Relaxed structures: I-42d SiO2(100) on Pnma Sr3GeO(100)

2 cells of SiO2(100) on 1 of Sr3GeO(100), with [001] along [001]; the film is strained by +3.0% and −2.3% in the plane and +0.6% along its normal. The learned potential PET-MAD placed the film on the substrate, for up to three pairs of terminations. DFT then relaxed up to 6 Å on each side of the interface, with the rest of the substrate held and the rest of the film rigid, and the same atoms of each slab alone.

The interface (14 Ge, 78 O, 32 Si and 42 Sr atoms), relaxed in r2SCAN+rVV10:
166
Lattice="7.1282 0 0 0 10.0686 0 0 0 57.6" pbc="T T F"
Sr 1.279 0.061 7.086
Sr 1.278 4.978 7.084
Sr 3.939 2.519 8.162
O 3.374 0.057 8.382
O 3.373 4.974 8.379
Sr 3.493 7.553 8.415
Ge 0.22 7.553 8.504
Ge 0.11 2.516 8.611
Sr 5.58 5.208 9.835
Sr 5.577 9.895 9.836
Sr 2.047 0.258 10.448
Sr 2.046 4.777 10.447
Ge 3.642 7.553 11.799
O 7.118 0.014 11.937
Sr 6.74 2.518 11.928
O 7.119 5.019 11.935
Sr 0.336 7.552 11.91
Ge 3.582 2.519 12.111
Sr 5.174 5.329 13.533
Sr 5.174 9.774 13.533
Sr 1.61 0.295 13.874
Sr 1.61 4.74 13.874
Sr 3.969 2.517 15.438
Ge 7.101 7.551 15.365
O 3.564 0 15.483
O 3.564 5.034 15.483
Sr 3.159 7.551 15.528
Ge 0.027 2.517 15.6
Sr 5.518 5.329 17.091
Sr 5.518 9.774 17.091
Sr 1.954 0.295 17.433
Sr 1.954 4.74 17.433
Ge 3.591 7.551 18.924
O 0 0 19.041
Sr 6.723 2.517 18.996
O 0 5.034 19.041
Sr 0.405 7.551 19.086
Ge 3.537 2.517 19.158
Sr 5.174 5.329 20.649
Sr 5.174 9.774 20.649
Sr 1.61 0.295 20.991
Sr 1.61 4.74 20.991
Ge 7.101 7.551 22.482
O 3.564 0 22.599
Sr 3.969 2.517 22.554
O 3.564 5.034 22.599
Sr 3.159 7.551 22.644
Ge 0.027 2.517 22.716
Sr 5.518 5.329 24.207
Sr 5.518 9.774 24.207
Sr 1.954 0.295 24.549
Sr 1.954 4.74 24.549
Ge 3.694 2.502 25.902
Ge 3.506 7.529 25.861
Sr 6.875 2.529 26.136
Sr 0.285 7.57 26.135
O 7.024 5.082 26.325
O 7.029 10.063 26.322
Sr 4.743 5.107 27.474
Sr 4.745 9.938 27.46
Sr 0.82 5.069 28.831
Sr 0.825 0.107 28.854
Sr 3.1 2.531 29.054
O 3.149 4.919 29.208
Sr 3.043 7.566 29.151
O 3.159 9.94 29.202
Ge 6.152 2.626 29.7
Ge 6.181 7.647 29.678
Sr 4.447 0.247 31.207
O 2.423 1.628 31.164
Sr 4.454 5.247 31.211
O 2.471 6.67 31.25
O 0.657 4.679 31.643
O 0.641 9.71 31.646
Si 6.906 3.256 31.832
Si 6.894 8.284 31.827
Si 1.452 0.956 32.213
Si 1.455 5.985 32.246
O 0.467 2.102 32.828
O 0.448 7.13 32.828
O 5.775 3.831 33.011
O 5.755 8.856 32.996
O 2.412 0.265 33.359
O 2.377 5.277 33.411
O 4.38 1.874 33.987
O 4.376 6.899 33.989
Si 5.157 3.248 34.401
Si 5.149 8.278 34.395
Si 3.388 0.718 34.55
Si 3.387 5.748 34.566
O 4.197 4.418 34.998
O 4.188 9.452 34.986
O 6.141 2.864 35.625
O 6.138 7.907 35.62
O 2.553 1.356 35.762
O 2.566 6.4 35.779
O 0.7 4.63 36.437
O 0.7 9.663 36.439
Si 1.58 0.844 36.935
Si 6.952 3.361 36.934
Si 1.58 5.878 36.935
Si 6.952 8.395 36.934
O 0.704 2.104 37.445
O 0.704 7.139 37.445
O 2.489 0.324 38.16
O 6.045 3.88 38.161
O 2.489 5.359 38.16
O 6.045 8.914 38.161
O 4.264 2.104 38.885
O 4.264 7.138 38.885
Si 3.388 0.844 39.393
Si 5.144 3.361 39.393
Si 3.388 5.878 39.393
Si 5.144 8.396 39.393
O 4.268 4.622 39.904
O 4.268 9.656 39.904
O 2.481 1.363 40.62
O 6.053 2.842 40.619
O 2.481 6.397 40.62
O 6.053 7.876 40.619
O 0.7 4.621 41.344
O 0.7 9.655 41.344
Si 1.58 0.844 41.852
Si 6.952 3.361 41.852
Si 1.58 5.878 41.852
Si 6.952 8.395 41.852
O 0.704 2.104 42.362
O 0.704 7.139 42.362
O 2.489 0.324 43.077
O 6.045 3.88 43.078
O 2.489 5.359 43.077
O 6.045 8.914 43.078
O 4.264 2.104 43.802
O 4.264 7.138 43.802
Si 3.388 0.844 44.31
Si 5.144 3.361 44.31
Si 3.388 5.878 44.31
Si 5.144 8.396 44.31
O 4.268 4.622 44.821
O 4.268 9.656 44.821
O 6.056 2.852 45.541
O 6.056 7.886 45.541
O 2.489 1.342 45.559
O 2.489 6.377 45.559
O 0.65 4.658 46.343
O 0.65 9.693 46.343
Si 1.549 0.88 46.779
Si 6.898 3.383 46.814
Si 1.549 5.914 46.779
Si 6.898 8.418 46.814
O 0.71 2.149 47.295
O 0.71 7.184 47.295
O 2.505 0.315 48.002
O 5.908 3.865 47.99
O 2.505 5.349 48.002
O 5.908 8.899 47.99
Si 3.763 0.622 48.901
O 4.236 2.102 48.867
Si 3.763 5.656 48.901
O 4.236 7.136 48.867
Si 5.38 3.248 49.445
Si 5.38 8.283 49.445
O 4.305 4.52 49.821
O 4.305 9.555 49.821
O 6.34 2.713 50.486
O 6.34 7.747 50.486

The strained slab of I-42d SiO2(100) alone (64 O and 32 Si atoms), relaxed in r2SCAN+rVV10:
96
Lattice="7.1282 0 0 0 10.0686 0 0 0 33.6" pbc="T T F"
O 2.742 1.483 7.075
O 2.721 6.536 7.071
O 0.707 4.642 7.634
O 0.711 9.674 7.633
Si 1.709 0.923 8.032
Si 1.699 5.964 8.033
O 0.469 2.017 8.506
Si 0.054 3.512 8.474
O 0.459 7.053 8.52
Si 0.051 8.549 8.478
O 5.98 3.875 9.428
O 5.978 8.919 9.431
O 2.189 0.383 9.536
O 2.192 5.422 9.531
O 4.167 2.097 10.175
O 4.168 7.134 10.175
Si 3.23 0.864 10.654
Si 5.022 3.362 10.665
Si 3.231 5.899 10.651
Si 5.021 8.399 10.667
O 4.135 4.628 11.102
O 4.133 9.662 11.109
O 2.415 1.4 11.948
O 5.957 2.91 11.899
O 2.415 6.432 11.946
O 5.958 7.944 11.899
O 0.598 4.668 12.648
O 0.598 9.702 12.649
Si 1.479 0.89 13.152
Si 6.851 3.407 13.152
Si 1.479 5.925 13.152
Si 6.851 8.441 13.152
O 0.603 2.151 13.663
O 0.603 7.185 13.663
O 2.388 0.371 14.378
O 5.944 3.926 14.379
O 2.388 5.405 14.378
O 5.944 8.96 14.379
O 4.163 2.15 15.103
O 4.163 7.184 15.103
Si 3.287 0.89 15.611
Si 5.043 3.408 15.611
Si 3.287 5.924 15.611
Si 5.043 8.442 15.611
O 4.167 4.668 16.121
O 4.167 9.702 16.121
O 2.38 1.409 16.837
O 5.952 2.888 16.836
O 2.38 6.443 16.837
O 5.952 7.922 16.836
O 0.599 4.667 17.561
O 0.599 9.701 17.561
Si 1.479 0.89 18.07
Si 6.851 3.407 18.069
Si 1.479 5.925 18.07
Si 6.851 8.441 18.069
O 0.603 2.151 18.58
O 0.603 7.185 18.58
O 2.388 0.371 19.295
O 5.944 3.926 19.296
O 2.388 5.405 19.295
O 5.944 8.96 19.296
O 4.163 2.15 20.02
O 4.163 7.184 20.02
Si 3.287 0.89 20.528
Si 5.043 3.408 20.528
Si 3.287 5.924 20.528
Si 5.043 8.442 20.528
O 4.167 4.668 21.038
O 4.167 9.702 21.038
O 2.388 1.389 21.777
O 5.955 2.898 21.759
O 2.388 6.423 21.777
O 5.955 7.932 21.759
O 0.549 4.705 22.56
O 0.549 9.739 22.56
Si 1.448 0.926 22.997
Si 6.797 3.43 23.032
Si 1.448 5.96 22.997
Si 6.797 8.464 23.032
O 0.609 2.196 23.513
O 0.609 7.23 23.513
O 2.404 0.361 24.22
O 5.807 3.911 24.208
O 2.404 5.396 24.22
O 5.807 8.946 24.208
Si 3.662 0.668 25.119
O 4.135 2.148 25.084
Si 3.662 5.703 25.119
O 4.135 7.182 25.084
Si 5.279 3.295 25.663
Si 5.279 8.329 25.663
O 4.204 4.566 26.039
O 4.204 9.601 26.039
O 6.239 2.759 26.703
O 6.239 7.793 26.703

The interface (14 Ge, 78 O, 32 Si and 42 Sr atoms), relaxed in r2SCAN+rVV10:
166
Lattice="7.1282 0 0 0 10.0686 0 0 0 57.6" pbc="T T F"
Sr 6.179 5.039 6.541
Sr 1.11 0.029 6.598
Sr 3.358 7.479 7.736
Sr 3.781 2.507 7.758
O 4.014 5.009 7.773
O 3.233 10.053 7.847
Ge 0.01 2.479 8.09
Ge 0.103 7.492 8.062
Sr 5.468 9.826 9.357
Sr 1.79 4.812 9.604
Sr 5.325 5.294 9.77
Sr 1.973 0.207 9.934
Ge 3.589 7.576 11.342
Sr 6.764 2.494 11.407
Ge 3.527 2.583 11.528
O 0.009 5.019 11.471
Sr 0.384 7.553 11.473
O 7.096 10.065 11.463
Sr 5.174 5.329 13.05
Sr 5.174 9.774 13.05
Sr 1.61 0.295 13.392
Sr 1.61 4.74 13.392
Ge 7.101 7.551 14.883
O 3.564 0 15
Sr 3.969 2.517 14.955
O 3.564 5.034 15
Sr 3.159 7.551 15.045
Ge 0.027 2.517 15.118
Sr 5.518 5.329 16.609
Sr 5.518 9.774 16.609
Sr 1.954 0.295 16.951
Sr 1.954 4.74 16.951
Ge 3.591 7.551 18.442
Sr 6.723 2.517 18.514
O 0 0 18.559
O 0 5.034 18.559
Sr 0.405 7.551 18.604
Ge 3.537 2.517 18.676
Sr 5.174 5.329 20.167
Sr 5.174 9.774 20.167
Sr 1.61 0.295 20.509
Sr 1.61 4.74 20.509
Ge 7.101 7.551 22
O 3.564 0 22.117
Sr 3.969 2.517 22.072
O 3.564 5.034 22.117
Ge 0.027 2.517 22.234
Sr 3.159 7.551 22.162
Sr 5.518 5.329 23.725
Sr 5.518 9.774 23.725
Sr 1.954 0.295 24.067
Sr 1.954 4.74 24.067
Ge 3.53 7.421 25.318
Sr 0.403 7.596 25.531
Sr 6.819 2.51 25.604
Ge 3.587 2.437 25.735
O 7.073 10.054 25.676
O 7.061 5.091 25.767
Sr 4.867 9.605 26.909
Sr 4.752 5.127 27.194
Sr 1.137 5.264 28.034
Sr 1.678 0.563 28.279
O 3.666 9.752 28.845
O 3.242 5.455 28.874
Sr 5.425 0.744 29.919
Sr 3.504 7.606 29.885
Ge 0.077 8.127 29.896
Ge 0.083 3.306 30.181
Sr 3.4 3.732 30.474
O 3.736 1.569 31.471
O 3.165 5.957 31.753
Sr 0.789 5.855 32.033
Si 6.233 8.374 32.092
O 4.998 9.475 32.09
Si 6.287 3.155 32.362
O 5.011 4.265 32.407
O 5.56 6.879 32.603
Si 4.445 0.856 32.691
Si 4.4 5.739 32.738
O 5.733 1.783 33.123
O 7.039 8.726 33.53
O 0.06 3.892 33.62
O 3.562 0.429 33.957
O 3.84 5.671 34.248
O 1.518 7.002 34.516
O 1.552 2.03 34.574
Si 0.662 8.364 34.908
Si 0.767 3.369 34.989
Si 2.49 0.825 35.071
Si 2.563 5.937 35.174
O 1.624 9.569 35.399
O 1.773 4.558 35.456
O 6.918 3.023 36.233
O 6.867 8.003 36.199
O 3.288 1.393 36.354
O 3.202 6.572 36.494
O 5.15 4.721 37.013
O 5.18 9.766 37.034
Si 4.288 0.942 37.526
Si 6.044 3.459 37.526
Si 4.288 5.977 37.526
Si 6.044 8.493 37.526
O 5.164 2.203 38.036
O 5.164 7.237 38.036
O 3.379 0.423 38.751
O 6.951 3.978 38.752
O 3.379 5.457 38.751
O 6.951 9.012 38.752
O 1.604 2.202 39.476
O 1.604 7.236 39.476
Si 2.48 0.942 39.984
Si 0.724 3.459 39.984
Si 2.48 5.976 39.984
Si 0.724 8.494 39.984
O 1.6 4.72 40.495
O 1.6 9.754 40.495
O 3.387 1.461 41.211
O 6.944 2.94 41.21
O 3.387 6.495 41.211
O 6.944 7.974 41.21
O 5.168 4.719 41.935
O 5.168 9.753 41.935
Si 4.288 0.942 42.443
Si 6.044 3.459 42.443
Si 4.288 5.977 42.443
Si 6.044 8.493 42.443
O 5.164 2.203 42.953
O 5.164 7.237 42.953
O 3.379 0.423 43.668
O 6.951 3.978 43.669
O 3.379 5.457 43.668
O 6.951 9.012 43.669
O 1.604 2.202 44.393
O 1.604 7.236 44.393
Si 2.48 0.942 44.901
Si 0.724 3.459 44.901
Si 2.48 5.976 44.901
Si 0.724 8.494 44.901
O 1.6 4.72 45.412
O 1.6 9.754 45.412
O 6.94 2.95 46.133
O 6.94 7.984 46.133
O 3.379 1.441 46.15
O 3.379 6.475 46.15
O 5.218 4.756 46.934
O 5.218 9.791 46.934
Si 4.319 0.978 47.37
Si 6.098 3.482 47.405
Si 4.319 6.012 47.37
Si 6.098 8.516 47.405
O 5.158 2.247 47.886
O 5.158 7.282 47.886
O 3.363 0.413 48.594
O 7.088 3.963 48.581
O 3.363 5.448 48.594
O 7.088 8.998 48.581
Si 2.105 0.72 49.492
O 1.632 2.2 49.458
Si 2.105 5.755 49.492
O 1.632 7.234 49.458
Si 0.487 3.347 50.036
Si 0.487 8.381 50.036
O 1.563 4.618 50.412
O 1.563 9.653 50.412
O 6.656 2.811 51.077
O 6.656 7.845 51.077
